Relaxed structures from a DFT study of these cases:
- tetrakis(dimethylamido)hafnium adsorbed on a full inhibitor layer of 1,2-ethanedithiol (bound by ethanedithiol → C2H4* + 2 S* + H2; 2.0 per nm²) on bare W(110)
- the reaction Hf(NMe2)4 → C8H23HfN4* + H* (by C-H scission; Hf(NMe2)4 = tetrakis(dimethylamido)hafnium) at a full inhibitor layer of 1,2-ethanedithiol (bound by ethanedithiol → C2H4* + 2 S* + H2; 2.0 per nm²) on bare W(110)
- tetrakis(dimethylamido)hafnium adsorbed on a full inhibitor layer of 1,2-ethanedithiol (bound by ethanedithiol → C2H4* + 2 S* + H2; 2.0 per nm²), less one molecule per cell, on bare W(110)
- the reaction Hf(NMe2)4 → C8H23HfN4* + H* (by C-H scission; Hf(NMe2)4 = tetrakis(dimethylamido)hafnium) at a full inhibitor layer of 1,2-ethanedithiol (bound by ethanedithiol → C2H4* + 2 S* + H2; 2.0 per nm²), less one molecule per cell, on bare W(110)

They can include metastable forms and reference structures, such as a clean host or a free molecule. Learned potentials proposed many of the starting structures, and made any amorphous part.

A slab (C12H32HfN4S4W84), relaxed in r2SCAN+rVV10 with the first 42 atoms held:
137
Lattice="12.9382 0 0 -5.9863 11.47 0 0 0 27.5" pbc="T T F"
W 3.862 0.273 6
W 11.586 0.819 6
W 6.373 1.365 6
W 1.159 1.912 6
W 8.883 2.458 6
W 3.669 3.004 6
W -1.545 3.55 6
W 6.179 4.096 6
W 0.965 4.643 6
W 8.69 5.189 6
W 3.476 5.735 6
W -1.738 6.281 6
W 5.986 6.827 6
W 0.772 7.374 6
W 8.497 7.92 6
W 3.283 8.466 6
W -1.931 9.012 6
W 5.793 9.558 6
W 0.579 10.104 6
W -4.635 10.651 6
W 3.09 11.197 6
W 0 0 8.235
W 7.724 0.546 8.235
W 2.51 1.092 8.235
W 10.235 1.639 8.235
W 5.021 2.185 8.235
W -0.193 2.731 8.235
W 7.531 3.277 8.235
W 2.317 3.823 8.235
W 10.042 4.37 8.235
W 4.828 4.916 8.235
W -0.386 5.462 8.235
W 7.338 6.008 8.235
W 2.124 6.554 8.235
W -3.09 7.101 8.235
W 4.635 7.647 8.235
W -0.579 8.193 8.235
W 7.145 8.739 8.235
W 1.931 9.285 8.235
W -3.283 9.832 8.235
W 4.441 10.378 8.235
W -0.772 10.924 8.235
W 11.607 0.817 10.442
W 1.151 1.919 10.432
W 0.588 10.114 10.424
W 3.855 0.272 10.479
W 6.375 1.368 10.499
W 8.874 2.453 10.465
W 3.683 3.018 10.498
W -1.565 3.541 10.47
W 6.153 4.105 10.47
W 0.959 4.636 10.475
W 8.706 5.183 10.489
W 3.479 5.741 10.501
W -1.741 6.276 10.461
W 5.98 6.803 10.484
W 0.776 7.379 10.464
W 8.497 7.917 10.48
W 3.273 8.461 10.473
W -1.938 9.01 10.5
W 5.781 9.537 10.479
W -4.624 10.655 10.456
W 3.092 11.197 10.488
W -0.008 0.015 12.603
W 2.433 1.078 12.602
W 10.306 1.586 12.644
W 7.449 3.303 12.648
W 2.298 3.875 12.648
W 9.994 4.358 12.633
W -0.381 5.428 12.604
W 7.305 5.993 12.625
W -0.589 8.189 12.643
W 7.162 8.804 12.628
W 1.94 9.333 12.649
W 4.446 10.413 12.648
W -0.66 10.866 12.641
W 7.762 0.54 12.687
W 5.028 2.167 12.666
W -0.182 2.723 12.713
W 2.085 6.503 12.67
W 4.63 7.596 12.7
W -3.255 9.826 12.706
W -3.06 7.13 12.751
W 4.782 4.816 12.928
H 6.132 10.177 13.686
S 3.971 0.439 14.336
S 8.95 2.513 14.358
S 6.477 7.395 14.436
S 2.854 7.978 14.413
C -0.341 4.027 14.546
C 0.922 3.269 14.557
H 1.798 3.978 14.625
H -0.138 5.139 14.643
C -1.805 7.592 14.601
C -3.093 8.304 14.654
H -0.922 8.289 14.723
H -3.008 9.394 14.862
H -1.136 3.746 15.234
H 1.062 2.457 15.268
N 4.928 4.807 15.269
H 7.067 4.889 15.341
H -1.667 6.736 15.257
H -3.879 7.895 15.285
H 6.373 3.261 15.399
H 3.982 2.902 15.496
C 6.242 4.298 15.733
H 6.345 9.734 15.746
H 1.573 5.957 15.803
C 3.963 3.904 15.94
H 2.952 4.289 15.883
Hf 4.501 6.869 16.153
C 5.426 10.076 16.208
H 5.299 11.147 16.375
N 4.527 9.236 16.542
H 2.442 9.42 16.66
H 6.292 4.305 16.826
C 1.56 6.151 16.877
H 4.217 3.804 17.003
H 7.205 8.27 17.031
H 0.798 6.926 17.057
C 3.329 9.784 17.177
H 3.338 10.877 17.158
H 1.226 5.234 17.387
N 2.864 6.575 17.356
N 5.86 6.784 17.683
H 7.959 6.899 17.842
C 7.074 7.555 17.841
H 3.286 9.435 18.209
H 4.87 5.197 18.661
H 6.636 5.16 18.788
C 5.758 5.822 18.765
C 2.774 6.858 18.776
H 7.079 8.11 18.792
H 1.961 7.571 18.979
H 3.701 7.285 19.154
H 2.55 5.95 19.356
H 5.707 6.32 19.745
